Relaxed structures from a DFT study of As on P's site at the Ga core of the Lomer edge dislocation in GaP (F-43m)

They can include metastable forms and reference structures, such as a clean host or a free molecule. Learned potentials proposed many of the starting structures, and made any amorphous part.

Carriers that the clean core traps (280 Ga and 280 P atoms, charge -2), relaxed in r2SCAN:
560
Lattice="19.1433 -19.3605 -1.9294 19.1434 19.3605 1.9258 0 0 15.4207" pbc="T T T"
Ga 19.161 -17.296 -0.003
P 21.181 -15.918 -0.003
P 17.376 -15.842 -0.002
Ga 19.666 -11.759 -0.002
Ga 23.493 -11.81 -0.003
Ga 15.91 -11.669 -0.002
Ga 12.145 -11.512 -0.001
P 25.491 -10.471 -0.003
P 21.602 -10.38 -0.002
P 10.207 -10.255 -0.001
P 14.076 -10.26 -0.001
P 17.822 -10.331 -0.002
Ga 8.294 -6.412 -0.001
Ga 12.121 -6.412 -0.002
Ga 15.876 -6.306 -0.002
Ga 19.604 -6.216 -0.002
Ga 23.468 -6.205 -0.003
Ga 27.392 -6.15 -0.003
Ga 31.31 -6.151 -0.003
P 10.207 -5.159 -0.001
P 6.457 -5.022 -0.001
P 13.957 -5.021 -0.001
P 17.664 -4.838 -0.002
P 21.48 -4.826 -0.002
P 25.371 -4.777 -0.002
P 33.33 -4.776 -0.004
P 29.351 -4.702 -0.003
Ga 8.996 -1.189 -0.001
Ga 11.418 -1.188 -0.001
Ga 5.318 -0.788 -0.001
Ga 15.097 -0.788 -0.002
Ga 1.457 -0.709 0
Ga 18.958 -0.709 -0.002
Ga 22.85 -0.665 -0.002
Ga 35.852 -0.664 -0.004
Ga 26.778 -0.586 -0.003
Ga 31.921 -0.585 -0.003
P 18.779 -18.643 1.925
Ga 21.394 -14.551 1.925
Ga 17.597 -14.491 1.926
P 23.405 -13.206 1.925
P 19.553 -13.122 1.926
P 15.836 -12.991 1.926
Ga 10.207 -8.965 1.927
Ga 14.069 -8.967 1.926
Ga 17.828 -8.992 1.926
Ga 21.609 -8.991 1.926
Ga 25.488 -9.038 1.924
P 8.272 -7.703 1.927
P 12.142 -7.703 1.926
P 15.948 -7.622 1.926
P 19.696 -7.587 1.926
P 23.541 -7.612 1.925
P 27.413 -7.587 1.925
Ga 10.207 -3.88 1.927
Ga 6.573 -3.713 1.927
Ga 13.841 -3.712 1.926
Ga 17.475 -3.479 1.926
Ga 21.303 -3.447 1.925
Ga 25.248 -3.371 1.926
Ga 33.453 -3.37 1.924
Ga 29.35 -3.255 1.924
P 8.45 -2.428 1.927
P 11.964 -2.427 1.927
P 4.913 -2.127 1.927
P 15.502 -2.127 1.926
P 19.294 -2.061 1.925
P 23.16 -2.033 1.926
P 35.541 -2.032 1.923
P 27.168 -1.928 1.925
P 31.532 -1.928 1.925
Ga 7.857 1.831 1.927
Ga 12.559 1.831 1.926
Ga 3.881 2.015 1.928
Ga 16.534 2.015 1.925
Ga 20.398 2.064 1.926
Ga 24.155 2.129 1.925
Ga 34.545 2.129 1.925
Ga 27.698 2.557 1.927
Ga 31.001 2.557 1.923
P 10.208 2.979 1.927
P 5.989 3.328 1.927
P 14.427 3.328 1.926
P 18.377 3.442 1.927
P 22.181 3.519 1.925
P 25.756 3.769 1.925
P 32.943 3.768 1.924
P 29.35 4.109 1.925
Ga 8.27 7.407 1.927
Ga 12.146 7.408 1.926
Ga 16.065 7.55 1.926
Ga 19.891 7.602 1.925
Ga 23.647 7.692 1.926
Ga 27.412 7.849 1.925
P 10.207 8.868 1.927
P 14.067 8.89 1.927
P 17.955 8.981 1.926
P 21.735 9.03 1.926
P 25.481 9.101 1.925
Ga 19.954 13.145 1.926
Ga 23.681 13.054 1.925
Ga 16.091 13.156 1.926
P 18.078 14.536 1.926
P 21.894 14.523 1.926
Ga 19.161 -17.296 3.853
P 21.181 -15.918 3.852
P 17.376 -15.842 3.854
Ga 19.666 -11.759 3.853
Ga 23.493 -11.81 3.852
Ga 15.91 -11.669 3.853
Ga 12.145 -11.512 3.854
P 25.491 -10.471 3.852
P 21.602 -10.38 3.853
P 10.207 -10.255 3.854
P 14.076 -10.26 3.854
P 17.822 -10.331 3.853
Ga 8.293 -6.413 3.855
Ga 12.121 -6.413 3.854
Ga 15.876 -6.306 3.854
Ga 19.604 -6.216 3.853
Ga 23.467 -6.205 3.853
Ga 31.31 -6.15 3.852
Ga 27.392 -6.15 3.853
P 10.207 -5.159 3.854
P 6.457 -5.022 3.854
P 13.957 -5.022 3.854
P 17.664 -4.838 3.853
P 21.48 -4.826 3.853
P 25.371 -4.777 3.853
P 33.33 -4.776 3.851
P 29.351 -4.701 3.852
Ga 8.996 -1.188 3.854
Ga 11.418 -1.187 3.854
Ga 5.318 -0.788 3.855
Ga 15.097 -0.788 3.854
Ga 1.458 -0.709 3.855
Ga 18.958 -0.709 3.853
Ga 22.85 -0.665 3.854
Ga 35.852 -0.664 3.851
Ga 26.777 -0.586 3.852
Ga 31.921 -0.585 3.852
P 7.423 0.514 3.854
P 12.992 0.514 3.854
P 3.515 0.669 3.855
P 16.9 0.669 3.853
P 20.78 0.717 3.854
P 24.652 0.809 3.852
P 34.049 0.808 3.852
P 28.232 1.284 3.854
P 30.467 1.284 3.851
Ga 10.208 4.446 3.854
Ga 6.151 4.712 3.855
Ga 14.264 4.712 3.854
Ga 18.164 4.809 3.854
Ga 21.96 4.87 3.853
Ga 25.657 5.088 3.853
Ga 33.043 5.087 3.852
Ga 29.35 5.352 3.852
P 8.248 5.961 3.854
P 12.167 5.961 3.854
P 16.153 6.154 3.854
P 20.004 6.24 3.853
P 23.72 6.37 3.853
P 27.419 6.568 3.852
P 31.281 6.568 3.852
Ga 10.208 10.315 3.854
Ga 14.071 10.322 3.854
Ga 17.948 10.371 3.853
Ga 21.729 10.369 3.853
Ga 25.488 10.393 3.853
P 16.017 11.749 3.854
P 23.609 11.738 3.853
P 12.145 11.773 3.854
P 19.862 11.774 3.853
Ga 18.256 15.914 3.854
Ga 22.083 15.882 3.853
P 20.264 17.299 3.853
P 18.779 -18.643 5.78
Ga 21.394 -14.551 5.78
Ga 17.597 -14.491 5.781
P 23.405 -13.206 5.78
P 19.553 -13.122 5.781
P 15.836 -12.991 5.781
Ga 10.207 -8.965 5.782
Ga 14.069 -8.967 5.781
Ga 17.828 -8.992 5.781
Ga 21.609 -8.991 5.781
Ga 25.488 -9.038 5.78
P 8.272 -7.703 5.782
P 12.142 -7.703 5.782
P 15.948 -7.622 5.781
P 19.696 -7.587 5.781
P 23.541 -7.612 5.78
P 27.413 -7.587 5.78
Ga 10.207 -3.879 5.782
Ga 6.573 -3.713 5.782
Ga 13.841 -3.712 5.781
Ga 17.475 -3.478 5.781
Ga 21.303 -3.447 5.78
Ga 25.248 -3.371 5.781
Ga 33.453 -3.37 5.779
Ga 29.35 -3.255 5.78
P 8.45 -2.428 5.782
P 11.964 -2.427 5.782
P 4.913 -2.127 5.782
P 15.502 -2.127 5.781
P 19.294 -2.061 5.781
P 23.16 -2.033 5.781
P 35.541 -2.032 5.778
P 27.168 -1.927 5.78
P 31.532 -1.928 5.78
Ga 7.857 1.831 5.782
Ga 12.559 1.831 5.782
Ga 3.881 2.015 5.783
Ga 16.534 2.015 5.781
Ga 20.398 2.064 5.781
Ga 24.154 2.129 5.78
Ga 34.545 2.129 5.78
Ga 27.698 2.557 5.781
Ga 31.001 2.557 5.778
P 10.208 2.979 5.782
P 5.989 3.328 5.782
P 14.427 3.328 5.781
P 18.377 3.442 5.782
P 22.181 3.519 5.78
P 25.756 3.769 5.78
P 32.943 3.768 5.779
P 29.35 4.109 5.78
Ga 8.27 7.407 5.782
Ga 12.146 7.407 5.782
Ga 16.065 7.55 5.782
Ga 19.891 7.602 5.78
Ga 23.647 7.693 5.781
Ga 27.412 7.849 5.78
P 10.207 8.868 5.782
P 14.068 8.89 5.782
P 17.955 8.981 5.781
P 21.735 9.03 5.781
P 25.481 9.101 5.78
Ga 19.954 13.145 5.781
Ga 23.681 13.054 5.78
Ga 16.091 13.156 5.781
P 18.078 14.536 5.781
P 21.894 14.523 5.781
Ga 19.161 -17.296 7.708
P 21.181 -15.918 7.707
P 17.376 -15.842 7.709
Ga 19.666 -11.759 7.709
Ga 23.494 -11.81 7.708
Ga 15.91 -11.669 7.708
Ga 12.145 -11.512 7.709
P 25.491 -10.471 7.707
P 21.602 -10.38 7.709
P 10.207 -10.255 7.709
P 14.076 -10.26 7.709
P 17.822 -10.332 7.708
Ga 8.294 -6.412 7.71
Ga 12.121 -6.412 7.709
Ga 15.876 -6.306 7.709
Ga 19.604 -6.216 7.708
Ga 23.468 -6.205 7.708
Ga 27.392 -6.15 7.708
Ga 31.31 -6.151 7.707
P 10.207 -5.159 7.71
P 6.457 -5.022 7.71
P 13.957 -5.021 7.709
P 17.664 -4.838 7.709
P 21.48 -4.826 7.708
P 25.371 -4.777 7.709
P 33.33 -4.776 7.706
P 29.351 -4.702 7.707
Ga 8.996 -1.189 7.71
Ga 11.418 -1.188 7.71
Ga 5.318 -0.788 7.71
Ga 15.097 -0.788 7.709
Ga 1.457 -0.709 7.71
Ga 18.958 -0.709 7.708
Ga 22.85 -0.665 7.709
Ga 35.852 -0.664 7.706
Ga 26.778 -0.586 7.707
Ga 31.921 -0.585 7.708
P 7.423 0.513 7.709
P 12.992 0.513 7.709
P 3.515 0.668 7.71
P 16.9 0.669 7.708
P 20.78 0.717 7.709
P 24.652 0.809 7.708
P 34.049 0.808 7.707
P 28.232 1.285 7.709
P 30.467 1.284 7.706
Ga 10.208 4.446 7.71
Ga 6.151 4.712 7.71
Ga 14.265 4.712 7.709
Ga 18.164 4.809 7.709
Ga 21.96 4.87 7.708
Ga 25.657 5.088 7.708
Ga 33.043 5.087 7.707
Ga 29.35 5.352 7.707
P 8.248 5.961 7.71
P 12.167 5.961 7.709
P 16.153 6.155 7.709
P 20.004 6.24 7.708
P 23.72 6.37 7.708
P 27.419 6.568 7.708
P 31.281 6.568 7.707
Ga 10.208 10.315 7.709
Ga 14.071 10.322 7.71
Ga 17.948 10.37 7.708
Ga 21.729 10.369 7.708
Ga 25.488 10.393 7.708
P 16.017 11.749 7.709
P 23.609 11.738 7.708
P 12.145 11.773 7.709
P 19.862 11.774 7.709
Ga 18.256 15.914 7.709
Ga 22.083 15.882 7.708
P 20.264 17.3 7.709
P 18.778 -18.643 9.635
Ga 21.394 -14.552 9.635
Ga 17.597 -14.491 9.636
P 23.405 -13.206 9.635
P 19.553 -13.122 9.636
P 15.836 -12.991 9.636
Ga 10.207 -8.965 9.637
Ga 14.069 -8.967 9.636
Ga 17.828 -8.992 9.636
Ga 21.609 -8.991 9.636
Ga 25.488 -9.038 9.635
P 8.272 -7.703 9.637
P 12.142 -7.703 9.637
P 15.949 -7.622 9.637
P 19.696 -7.587 9.636
P 23.541 -7.612 9.635
P 27.413 -7.587 9.635
Ga 10.208 -3.88 9.638
Ga 6.574 -3.713 9.637
Ga 13.841 -3.712 9.637
Ga 17.476 -3.479 9.636
Ga 21.303 -3.447 9.635
Ga 25.248 -3.371 9.636
Ga 33.453 -3.37 9.634
Ga 29.35 -3.255 9.635
P 8.45 -2.428 9.637
P 11.963 -2.427 9.638
P 4.913 -2.127 9.638
P 15.502 -2.127 9.636
P 19.294 -2.061 9.636
P 23.16 -2.033 9.636
P 35.541 -2.032 9.634
P 27.168 -1.928 9.635
P 31.532 -1.928 9.635
Ga 7.857 1.83 9.637
Ga 12.559 1.83 9.636
Ga 3.881 2.015 9.638
Ga 16.534 2.015 9.636
Ga 20.398 2.064 9.636
Ga 24.155 2.129 9.635
Ga 34.545 2.128 9.635
Ga 27.698 2.557 9.637
Ga 31.001 2.557 9.633
P 10.208 2.978 9.637
P 5.989 3.328 9.637
P 14.427 3.328 9.636
P 18.378 3.442 9.637
P 22.181 3.519 9.635
P 25.757 3.769 9.636
P 32.943 3.768 9.634
P 29.35 4.109 9.635
Ga 8.27 7.407 9.637
Ga 12.146 7.408 9.637
Ga 16.065 7.55 9.637
Ga 19.891 7.602 9.636
Ga 23.647 7.692 9.636
Ga 27.412 7.849 9.635
P 10.208 8.868 9.637
P 14.067 8.89 9.637
P 17.955 8.981 9.636
P 21.735 9.03 9.636
P 25.481 9.101 9.635
Ga 19.954 13.145 9.636
Ga 23.681 13.054 9.636
Ga 16.091 13.156 9.637
P 18.078 14.536 9.636
P 21.894 14.523 9.636
Ga 19.161 -17.296 11.563
P 21.181 -15.918 11.563
P 17.376 -15.842 11.564
Ga 19.666 -11.759 11.564
Ga 23.493 -11.81 11.563
Ga 15.91 -11.669 11.564
Ga 12.145 -11.512 11.564
P 25.491 -10.471 11.562
P 21.602 -10.38 11.564
P 10.207 -10.255 11.564
P 14.076 -10.26 11.564
P 17.822 -10.332 11.564
Ga 8.293 -6.413 11.565
Ga 12.122 -6.413 11.564
Ga 15.876 -6.306 11.564
Ga 19.604 -6.216 11.563
Ga 23.467 -6.205 11.563
Ga 31.31 -6.15 11.562
Ga 27.392 -6.15 11.563
P 10.207 -5.16 11.565
P 6.457 -5.021 11.565
P 13.957 -5.021 11.564
P 17.664 -4.838 11.564
P 21.48 -4.826 11.563
P 25.371 -4.777 11.564
P 33.33 -4.776 11.562
P 29.351 -4.701 11.563
Ga 8.996 -1.188 11.565
Ga 11.418 -1.186 11.565
Ga 5.317 -0.789 11.565
Ga 15.098 -0.789 11.564
Ga 1.458 -0.708 11.566
Ga 18.958 -0.708 11.563
Ga 22.85 -0.665 11.564
Ga 35.852 -0.664 11.561
Ga 26.778 -0.586 11.563
Ga 31.921 -0.586 11.563
P 7.423 0.513 11.565
P 12.993 0.513 11.564
P 3.515 0.669 11.566
P 16.9 0.669 11.563
P 20.781 0.717 11.564
P 24.652 0.809 11.563
P 34.049 0.808 11.562
P 28.232 1.284 11.564
P 30.467 1.284 11.561
Ga 10.208 4.445 11.565
Ga 6.151 4.712 11.565
Ga 14.264 4.712 11.564
Ga 18.164 4.809 11.564
Ga 21.96 4.87 11.563
Ga 25.657 5.088 11.563
Ga 33.043 5.087 11.562
Ga 29.35 5.352 11.563
P 8.248 5.961 11.565
P 12.167 5.961 11.564
P 16.153 6.154 11.564
P 20.004 6.24 11.563
P 23.72 6.37 11.564
P 27.419 6.568 11.563
P 31.281 6.568 11.563
Ga 10.208 10.315 11.564
Ga 14.071 10.322 11.565
Ga 17.948 10.37 11.563
Ga 21.729 10.369 11.563
Ga 25.488 10.393 11.563
P 16.017 11.749 11.564
P 23.609 11.738 11.563
P 12.145 11.773 11.565
P 19.862 11.774 11.564
Ga 18.256 15.914 11.564
Ga 22.083 15.882 11.564
P 20.264 17.3 11.564
P 18.779 -18.643 13.491
Ga 21.394 -14.551 13.49
Ga 17.597 -14.491 13.492
P 23.405 -13.206 13.49
P 19.553 -13.122 13.491
P 15.836 -12.991 13.491
Ga 10.207 -8.965 13.492
Ga 14.069 -8.967 13.492
Ga 17.828 -8.992 13.491
Ga 21.609 -8.991 13.491
Ga 25.488 -9.038 13.49
P 8.272 -7.703 13.492
P 12.142 -7.703 13.492
P 15.949 -7.622 13.491
P 19.696 -7.587 13.491
P 23.541 -7.612 13.491
P 27.413 -7.587 13.49
Ga 10.207 -3.88 13.491
Ga 6.573 -3.713 13.493
Ga 13.841 -3.712 13.492
Ga 17.476 -3.479 13.491
Ga 21.303 -3.447 13.491
Ga 25.248 -3.371 13.491
Ga 33.453 -3.37 13.489
Ga 29.35 -3.255 13.491
P 8.45 -2.428 13.492
P 11.963 -2.428 13.492
P 4.913 -2.128 13.493
P 15.502 -2.127 13.491
P 19.294 -2.061 13.491
P 23.16 -2.033 13.492
P 35.541 -2.032 13.489
P 27.168 -1.928 13.49
P 31.532 -1.928 13.49
Ga 7.857 1.83 13.492
Ga 12.559 1.83 13.492
Ga 3.881 2.015 13.493
Ga 16.534 2.015 13.491
Ga 20.398 2.064 13.492
Ga 24.155 2.129 13.49
Ga 34.545 2.128 13.49
Ga 27.698 2.557 13.492
Ga 31.001 2.557 13.488
P 10.208 2.978 13.492
P 5.989 3.328 13.492
P 14.427 3.328 13.492
P 18.378 3.442 13.492
P 22.181 3.52 13.491
P 25.756 3.769 13.491
P 32.943 3.768 13.49
P 29.35 4.109 13.49
Ga 8.27 7.407 13.492
Ga 12.146 7.407 13.492
Ga 16.065 7.55 13.492
Ga 19.891 7.602 13.491
Ga 23.647 7.693 13.491
Ga 27.412 7.849 13.49
P 10.207 8.868 13.492
P 14.068 8.89 13.492
P 17.955 8.981 13.491
P 21.735 9.03 13.491
P 25.481 9.101 13.491
Ga 19.954 13.145 13.491
Ga 23.682 13.054 13.491
Ga 16.091 13.156 13.492
P 18.078 14.536 13.492
P 21.894 14.523 13.491
P 7.423 0.513 15.42
P 12.992 0.513 15.42
P 3.515 0.668 15.421
P 16.9 0.669 15.419
P 20.78 0.717 15.419
P 24.652 0.809 15.418
P 34.049 0.808 15.418
P 28.232 1.285 15.42
P 30.467 1.284 15.416
Ga 10.208 4.446 15.42
Ga 6.151 4.712 15.42
Ga 14.265 4.712 15.419
Ga 18.164 4.809 15.419
Ga 21.96 4.87 15.418
Ga 25.657 5.088 15.418
Ga 33.043 5.087 15.417
Ga 29.35 5.352 15.418
P 8.248 5.961 15.42
P 12.167 5.961 15.42
P 16.153 6.155 15.42
P 20.004 6.24 15.418
P 23.72 6.371 15.419
P 27.419 6.568 15.418
P 31.281 6.568 15.418
Ga 10.208 10.315 15.42
Ga 14.071 10.322 15.42
Ga 17.948 10.37 15.419
Ga 21.729 10.369 15.419
Ga 25.488 10.393 15.418
P 16.017 11.749 15.419
P 23.609 11.738 15.418
P 12.145 11.773 15.42
P 19.862 11.774 15.419
Ga 18.256 15.914 15.419
Ga 22.083 15.882 15.419
P 20.264 17.3 15.419
